Relaxed structures: Hf3TaAl2C2

In Hf3TaAl2C2, one Hf atom in 12 (site 2 of 3) was replaced by Sc, Y or Zr. All runs used one cell of 32 atoms, in which the atoms and the lattice relaxed.

Hf3TaAl2C2 (P3m1), relaxed in HSE06:
{"group": "P3m1", "cell": {"a": 3.208, "c": 14.268}, "sites": [["Al", "1b", "1/3", "2/3", 0.6723], ["Al", "1c", "2/3", "1/3", 0.1657], ["C", "1a", 0, 0, 0.4189], ["C", "1a", 0, 0, 0.9105], ["Hf", "1b", "1/3", "2/3", 0.0007], ["Hf", "1b", "1/3", "2/3", 0.3306], ["Hf", "1c", "2/3", "1/3", 0.5085], ["Ta", "1c", "2/3", "1/3", 0.8266]]}

Sc substituting for Hf (site 2 of 3) in Hf3TaAl2C2 (P3m1), 1 in 12, relaxed in r2SCAN:
{"group": "P3m1", "cell": {"a": 6.417, "c": 14.283}, "sites": [["Al", "1a", 0, 0, 0.6719], ["Al", "1c", "2/3", "1/3", 0.1659], ["Al", "3d", 0.001, 0.5005, 0.6722], ["Al", "3d", 0.171, 0.342, 0.1649], ["C", "1b", "1/3", "2/3", 0.4189], ["C", "1b", "1/3", "2/3", 0.91], ["C", "3d", 0.3333, 0.1666, 0.9103], ["C", "3d", 0.3362, 0.1681, 0.4199], ["Hf", "1a", 0, 0, 0.0006], ["Hf", "1c", "2/3", "1/3", 0.5104], ["Hf", "3d", 0.0001, 0.5, 0.0004], ["Hf", "3d", 0.1658, 0.3316, 0.5082], ["Hf", "3d", 0.5006, 0.0012, 0.3317], ["Sc", "1a", 0, 0, 0.3294], ["Ta", "1c", "2/3", "1/3", 0.8263], ["Ta", "3d", 0.1666, 0.3333, 0.8265]]}

Sc substituting for Hf (site 2 of 3) in Hf3TaAl2C2 (P3m1), 1 in 12, relaxed in PBEsol:
{"group": "P3m1", "cell": {"a": 6.377, "c": 14.237}, "sites": [["Al", "1a", 0, 0, 0.6716], ["Al", "1c", "2/3", "1/3", 0.1661], ["Al", "3d", 0.0018, 0.5009, 0.6718], ["Al", "3d", 0.17, 0.34, 0.1652], ["C", "1b", "1/3", "2/3", 0.4191], ["C", "1b", "1/3", "2/3", 0.9101], ["C", "3d", 0.3334, 0.1667, 0.9102], ["C", "3d", 0.3359, 0.1679, 0.4199], ["Hf", "1a", 0, 0, 0.0004], ["Hf", "1c", "2/3", "1/3", 0.5101], ["Hf", "3d", 0.1659, 0.3319, 0.5079], ["Hf", "3d", 0.5, 0.0001, 0.0003], ["Hf", "3d", 0.5006, 0.0012, 0.3318], ["Sc", "1a", 0, 0, 0.33], ["Ta", "1c", "2/3", "1/3", 0.8264], ["Ta", "3d", 0.1666, 0.3333, 0.8267]]}

Sc substituting for Hf (site 2 of 3) in Hf3TaAl2C2 (P3m1), 1 in 12, relaxed in HSE06:
{"group": "P3m1", "cell": {"a": 6.417, "c": 14.301}, "sites": [["Al", "1a", 0, 0, 0.6721], ["Al", "1c", "2/3", "1/3", 0.1659], ["Al", "3d", 0.0007, 0.5004, 0.6725], ["Al", "3d", 0.1702, 0.3404, 0.1651], ["C", "1b", "1/3", "2/3", 0.419], ["C", "1b", "1/3", "2/3", 0.9098], ["C", "3d", 0.3333, 0.1667, 0.9101], ["C", "3d", 0.3358, 0.1679, 0.4198], ["Hf", "1a", 0, 0, 0.9998], ["Hf", "1c", "2/3", "1/3", 0.5101], ["Hf", "3d", 0.0001, 0.5, 0.9998], ["Hf", "3d", 0.1659, 0.3317, 0.5081], ["Hf", "3d", 0.5006, 0.0012, 0.332], ["Sc", "1a", 0, 0, 0.3302], ["Ta", "1c", "2/3", "1/3", 0.8263], ["Ta", "3d", 0.1666, 0.3333, 0.8264]]}

Y substituting for Hf (site 2 of 3) in Hf3TaAl2C2 (P3m1), 1 in 12, relaxed in r2SCAN:
{"group": "P3m1", "cell": {"a": 6.457, "c": 14.304}, "sites": [["Al", "1a", 0, 0, 0.6725], ["Al", "1c", "2/3", "1/3", 0.1667], ["Al", "3d", 0.0037, 0.5018, 0.673], ["Al", "3d", 0.1836, 0.3671, 0.1617], ["C", "1b", "1/3", "2/3", 0.4207], ["C", "1b", "1/3", "2/3", 0.9089], ["C", "3d", 0.3324, 0.1662, 0.91], ["C", "3d", 0.3405, 0.1703, 0.4228], ["Hf", "1a", 0, 0, 0.0013], ["Hf", "1c", "2/3", "1/3", 0.513], ["Hf", "3d", 0, 0.5, 0.9986], ["Hf", "3d", 0.1656, 0.3311, 0.5091], ["Hf", "3d", 0.5006, 0.0011, 0.3339], ["Ta", "1c", "2/3", "1/3", 0.8261], ["Ta", "3d", 0.1663, 0.3325, 0.8266], ["Y", "1a", 0, 0, 0.3191]]}

Y substituting for Hf (site 2 of 3) in Hf3TaAl2C2 (P3m1), 1 in 12, relaxed in PBEsol:
{"group": "P3m1", "cell": {"a": 6.412, "c": 14.27}, "sites": [["Al", "1a", 0, 0, 0.6722], ["Al", "1c", "2/3", "1/3", 0.1669], ["Al", "3d", 0.0033, 0.5016, 0.6727], ["Al", "3d", 0.1811, 0.3621, 0.1618], ["C", "1b", "1/3", "2/3", 0.4208], ["C", "1b", "1/3", "2/3", 0.909], ["C", "3d", 0.3326, 0.1663, 0.9097], ["C", "3d", 0.34, 0.17, 0.4229], ["Hf", "1a", 0, 0, 0.0008], ["Hf", "1c", "2/3", "1/3", 0.5128], ["Hf", "3d", 0.1658, 0.3316, 0.509], ["Hf", "3d", 0.5, 0, 0.9984], ["Hf", "3d", 0.5006, 0.0012, 0.3341], ["Ta", "1c", "2/3", "1/3", 0.8263], ["Ta", "3d", 0.1663, 0.3327, 0.8267], ["Y", "1a", 0, 0, 0.3204]]}

Y substituting for Hf (site 2 of 3) in Hf3TaAl2C2 (P3m1), 1 in 12, relaxed in HSE06:
{"group": "P3m1", "cell": {"a": 6.457, "c": 14.315}, "sites": [["Al", "1a", 0, 0, 0.6728], ["Al", "1c", "2/3", "1/3", 0.1667], ["Al", "3d", 0.0028, 0.5014, 0.6733], ["Al", "3d", 0.1823, 0.3646, 0.1618], ["C", "1b", "1/3", "2/3", 0.4207], ["C", "1b", "1/3", "2/3", 0.9088], ["C", "3d", 0.3326, 0.1663, 0.9097], ["C", "3d", 0.3402, 0.1701, 0.4226], ["Hf", "1a", 0, 0, 0.0002], ["Hf", "1c", "2/3", "1/3", 0.5128], ["Hf", "3d", 0.0002, 0.5001, 0.9982], ["Hf", "3d", 0.1656, 0.3311, 0.5091], ["Hf", "3d", 0.5006, 0.0012, 0.3342], ["Ta", "1c", "2/3", "1/3", 0.8264], ["Ta", "3d", 0.1663, 0.3327, 0.8266], ["Y", "1a", 0, 0, 0.3203]]}

Zr substituting for Hf (site 2 of 3) in Hf3TaAl2C2 (P3m1), 1 in 12, relaxed in r2SCAN:
{"group": "P3m1", "cell": {"a": 6.422, "c": 14.265}, "sites": [["Al", "1a", 0, 0, 0.6721], ["Al", "1c", "2/3", "1/3", 0.1658], ["Al", "3d", 0.0002, 0.5001, 0.6722], ["Al", "3d", 0.1701, 0.3402, 0.165], ["C", "1b", "1/3", "2/3", 0.4192], ["C", "1b", "1/3", "2/3", 0.9103], ["C", "3d", 0.333, 0.1665, 0.9105], ["C", "3d", 0.3351, 0.1675, 0.4197], ["Hf", "1a", 0, 0, 0.0015], ["Hf", "1c", "2/3", "1/3", 0.5094], ["Hf", "3d", 0.0001, 0.5001, 0.0006], ["Hf", "3d", 0.1665, 0.3329, 0.5086], ["Hf", "3d", 0.5001, 0.0001, 0.3308], ["Ta", "1c", "2/3", "1/3", 0.8265], ["Ta", "3d", 0.1665, 0.3331, 0.8266], ["Zr", "1a", 0, 0, 0.3284]]}

Zr substituting for Hf (site 2 of 3) in Hf3TaAl2C2 (P3m1), 1 in 12, relaxed in PBEsol:
{"group": "P3m1", "cell": {"a": 6.382, "c": 14.218}, "sites": [["Al", "1a", 0, 0, 0.6718], ["Al", "1c", "2/3", "1/3", 0.1659], ["Al", "3d", 0.0004, 0.5002, 0.6719], ["Al", "3d", 0.169, 0.3381, 0.1652], ["C", "1b", "1/3", "2/3", 0.4192], ["C", "1b", "1/3", "2/3", 0.9103], ["C", "3d", 0.3331, 0.1665, 0.9104], ["C", "3d", 0.3349, 0.1674, 0.4198], ["Hf", "1a", 0, 0, 0.0011], ["Hf", "1c", "2/3", "1/3", 0.5092], ["Hf", "3d", 0.0001, 0.5, 0.0005], ["Hf", "3d", 0.1665, 0.333, 0.5084], ["Hf", "3d", 0.5001, 0.0002, 0.331], ["Ta", "1c", "2/3", "1/3", 0.8267], ["Ta", "3d", 0.1666, 0.3332, 0.8268], ["Zr", "1a", 0, 0, 0.3291]]}

Zr substituting for Hf (site 2 of 3) in Hf3TaAl2C2 (P3m1), 1 in 12, relaxed in HSE06:
{"group": "P3m1", "cell": {"a": 6.421, "c": 14.274}, "sites": [["Al", "1a", 0, 0, 0.6724], ["Al", "1c", "2/3", "1/3", 0.1658], ["Al", "3d", 0.0003, 0.5001, 0.6725], ["Al", "3d", 0.1689, 0.3378, 0.1653], ["C", "1b", "1/3", "2/3", 0.4191], ["C", "1b", "1/3", "2/3", 0.9103], ["C", "3d", 0.3331, 0.1665, 0.9104], ["C", "3d", 0.3345, 0.1673, 0.4195], ["Hf", "1a", 0, 0, 0.0008], ["Hf", "1c", "2/3", "1/3", 0.5091], ["Hf", "3d", 0.0001, 0.5001, 0.0002], ["Hf", "3d", 0.1665, 0.333, 0.5084], ["Hf", "3d", 0.5001, 0.0002, 0.331], ["Ta", "1c", "2/3", "1/3", 0.8266], ["Ta", "3d", 0.1666, 0.3332, 0.8266], ["Zr", "1a", 0, 0, 0.3294]]}
